Crystal record: Pt2AgS4 (P2/m)

The starting structure is a guess, made by putting other elements into another crystal's structure, and relaxing or resizing it with learned potentials.

We optimised the atoms and lattice with plane-wave r2SCAN in VASP, keeping the symmetry. We then ran the hybrid HSE06 (VASP) on the result. For comparison we relaxed it with PBEsol (VASP).

Computing times, on virtual CPUs of a shared Intel Xeon server
Method | k-points | One run
r2SCAN (VASP) | 6×5×5 | not given
r2SCAN (GPAW) | 6×5×5 | 12 min on 8 CPUs
PBEsol (VASP) | 6×5×5 | not given
TPSS (VASP) | 6×5×5 | not given
r2SCANh (VASP) | 3×3×3 | not given
HSE06 (VASP) | 3×3×3 | not given
One run is the wall time to compute the 14-atom cell from scratch, at fixed geometry with those k-points, plus any analysis of its bands, orbitals and charges, which differs between methods.

Spin-orbit coupling is left out of the properties listed below, though the crystal holds Pt. The formation energy's elemental references include the S8 molecule.

The crystal is monoclinic (P2/m). Its primitive cell in fractional coordinates:
a, b, c = 6.292, 7.146, 6.823 Å; α, β, γ = 90°, 117.33°, 90°
S 0.2535 0 0.786
S 0.7465 0 0.214
S 0.2289 0.5 0.7967
S 0.7711 0.5 0.2033
S 0.3003 0.2803 0.2249
S 0.6997 0.7197 0.7751
S 0.6997 0.2803 0.7751
S 0.3003 0.7197 0.2249
Ag 0.2188 0 0.4049
Ag 0.7812 0 0.5951
Pt 0 0.5 0
Pt 0.5 0.5 0.5
Pt 0.5 0.2549 0
Pt 0.5 0.7451 0

Ag has 4 S at 2.51 to 2.64 Å.

Property | r2SCAN | HSE06 | PBEsol
Band gap (eV) | 0.43 | 1.08 | 0.20
Formation energy (eV/atom) | −0.407 | n/a | −0.364
Volume per atom (Å³) | 19.47 | n/a | 18.94
Harmonic-mean electron mass (m_e) | 0.292 | n/a | n/a
Harmonic-mean hole mass (m_e) | 0.78 | n/a | n/a

In r2SCAN the gap is indirect; the valence edge is mainly S p and Pt d.

At 0 K, the machine-learned potential MACE-MPA-0 finds no imaginary vibration in a supercell of 56 atoms.